Relaxed structures from a DFT study of a Ge dangling bond (backed by three O) near the interface of nitrided GeO2 on Ge(001)

They can include metastable forms and reference structures, such as a clean host or a free molecule. Learned potentials proposed many of the starting structures, and made any amorphous part.

A reaction's end (Ge125H5N8O56, net moment 1 μB), relaxed in HSE06 under constraints:
194
Lattice="11.3532 0 0 0 11.3532 0 0.4159 -0.037 28.0251" pbc="T T T"
O 5.537 0.03 0.16
O 5.657 5.475 0.219
O 0.138 6.22 0.229
Ge 6.951 6.559 0.802
Ge 4.531 10.049 0.78
Ge 1.194 0.941 0.867
Ge 4.474 4.404 1.013
Ge 1.5 7.084 1.046
Ge 10.657 10.593 0.97
Ge 9.556 3.566 1.071
Ge 7.702 1.93 1.206
Ge 5.892 8.456 2.078
Ge 0.169 2.729 2.225
Ge 2.961 11.27 2.245
Ge 8.798 0.07 2.323
Ge 8.629 5.532 2.252
Ge 0.168 8.691 2.272
Ge 5.813 2.858 2.386
Ge 2.949 5.674 2.395
Ge 10.067 7.104 3.556
Ge 7.32 9.873 3.556
Ge 4.379 1.359 3.664
Ge 1.541 4.174 3.681
Ge 4.443 7.154 3.664
Ge 10.15 1.432 3.821
Ge 7.223 4.272 3.818
Ge 1.62 9.919 3.791
Ge 0.127 5.666 5.025
Ge 5.866 11.285 5.012
Ge 2.974 2.782 5.105
Ge 5.818 5.735 5.144
Ge 3.044 8.5 5.149
Ge 8.68 8.483 5.055
Ge 0.199 -0.006 5.184
Ge 8.682 2.844 5.171
Ge 7.254 1.362 6.49
Ge 4.395 4.246 6.496
Ge 10.098 4.289 6.534
Ge 1.583 7.038 6.483
Ge 7.26 7.13 6.539
Ge 4.464 9.931 6.526
Ge 10.102 9.896 6.512
Ge 1.589 1.411 6.59
Ge 5.831 2.809 7.882
Ge 2.988 5.644 7.941
Ge 8.682 5.702 7.931
Ge 0.179 8.471 7.901
Ge 3.031 11.331 7.941
Ge 8.682 11.328 7.926
Ge 0.154 2.854 7.958
Ge 5.847 8.521 7.973
Ge 4.429 1.408 9.335
Ge 7.244 4.257 9.288
Ge 10.115 7.096 9.347
Ge 1.61 9.877 9.329
Ge 10.08 1.419 9.37
Ge 1.581 4.242 9.381
Ge 4.41 7.076 9.373
Ge 7.279 9.935 9.367
Ge 5.848 0.008 10.746
Ge 8.633 2.887 10.748
Ge 0.182 11.298 10.719
Ge 3.012 2.801 10.759
Ge 5.852 5.64 10.757
Ge 0.172 5.69 10.765
Ge 3.002 8.491 10.82
Ge 8.697 8.506 10.758
Ge 1.611 1.333 12.143
Ge 7.188 1.483 12.156
Ge 4.434 4.208 12.173
Ge 10.057 4.327 12.161
Ge 1.569 7.059 12.245
Ge 7.284 7.079 12.164
Ge 4.48 9.933 12.192
Ge 10.127 9.9 12.17
Ge 8.67 0.062 13.428
Ge 11.465 2.787 13.403
Ge 3.077 -0.015 13.625
Ge 3.035 5.592 13.588
Ge 5.903 8.49 13.598
Ge 5.763 2.808 13.697
Ge 8.687 5.761 13.674
Ge 11.47 8.46 13.672
Ge 1.517 4.096 14.839
Ge 10.045 1.453 14.857
Ge 7.345 10.033 14.899
Ge 7.276 4.245 14.991
Ge 4.469 7.044 14.978
Ge 1.644 9.889 14.966
Ge 4.368 1.376 15.237
Ge 9.982 7.21 15.275
Ge 11.561 0.077 16.141
Ge 0.338 5.703 16.209
Ge 8.723 2.867 16.335
Ge 2.764 8.138 16.314
Ge 6.018 5.793 16.398
Ge 2.504 2.546 16.499
O 1.675 6.786 16.522
Ge 9.042 9.265 16.497
Ge 5.964 11.28 16.484
O 7.22 7.021 16.909
N 1.223 1.312 17.172
H 9.652 3.709 17.203
N 10.461 10.291 17.155
O 4.967 10.185 17.466
O 11.533 4.774 17.735
Ge 7.224 1.599 17.759
O 5.346 5.252 17.941
O 5.694 2.485 18.022
N 2.935 3.607 18.001
O 3.184 8.235 18.017
N 8.08 9.39 18.105
Ge 7.317 7.784 18.497
Ge 4.674 3.775 18.582
Ge 4.536 9.035 18.709
Ge 1.548 0.639 18.819
Ge 1.527 4.455 18.825
Ge 11.098 9.621 18.758
O 1.37 10.248 18.768
O 11.199 7.887 18.885
O 5.734 7.874 19.174
O 3.197 0.943 19.268
N 8.177 1.138 19.305
O 8.353 6.838 19.488
Ge 8.43 10.635 19.467
O 1.857 5.985 19.585
O 8.543 4.031 19.822
O 10.039 10.221 20.021
O 0.444 0.948 20.123
O 0.877 3.595 20.183
Ge 0.477 6.881 20.176
O 4.12 9.717 20.244
O 4.802 3.779 20.327
Ge 3.895 0.022 20.583
Ge 8.44 2.45 20.618
Ge 8.851 5.595 20.565
O 7.245 10.128 20.622
O 5.377 0.879 20.832
O 10.551 5.874 20.833
Ge 11.614 2.322 21.158
Ge 5.378 2.53 21.411
O 1.147 7.851 21.446
O 9.915 2.36 21.571
O 7.088 2.679 21.751
O 2.873 0.114 21.977
O 7.971 5.686 22.079
Ge 7.355 9.984 22.351
O 8.246 8.48 22.533
O 1.225 2.283 22.628
O 4.192 2.578 22.718
Ge 2.777 1.548 22.968
O 5.729 7.353 22.992
H 5.975 10.024 22.968
O 8.382 11.264 23.004
Ge 7.454 7.034 23.055
Ge 1.509 7.44 23.09
O 1.627 5.673 23.304
O 3.063 8.107 23.533
O 11.553 8.282 23.904
H 4.602 10.439 24.132
Ge 4.487 7.343 24.209
O 2.921 0.934 24.584
O 4.188 5.656 24.567
Ge 8.613 0.027 24.732
Ge 2.527 5.152 24.746
O 7.771 6.845 24.735
O 9.409 1.532 25.132
H 7.182 4.078 25.236
Ge 11.083 9.359 25.187
O 9.414 9.887 25.21
O 0.477 10.945 25.201
O 2.622 3.495 25.276
O 6.985 -0.019 25.43
N 8.12 4.189 25.594
O 10.358 5.873 25.71
O 4.902 8.162 25.703
Ge 2.042 0.039 25.799
Ge 8.617 5.884 25.892
O 1.808 6.259 25.874
O 2.675 9.814 26.136
O 5.02 1.895 26.174
Ge 8.899 2.74 26.319
Ge 3.429 2.562 26.573
Ge 11.629 6.644 26.589
O 11.364 8.38 26.615
Ge 6.362 0.928 26.77
Ge 3.89 8.862 26.962
N 2.242 1.251 27.146
O 10.209 3.38 27.307
N 7.751 1.865 27.421
O 8.32 6.788 27.366
H 10.488 10.275 27.623
O 3.725 3.695 27.871
O 3.08 7.598 27.867
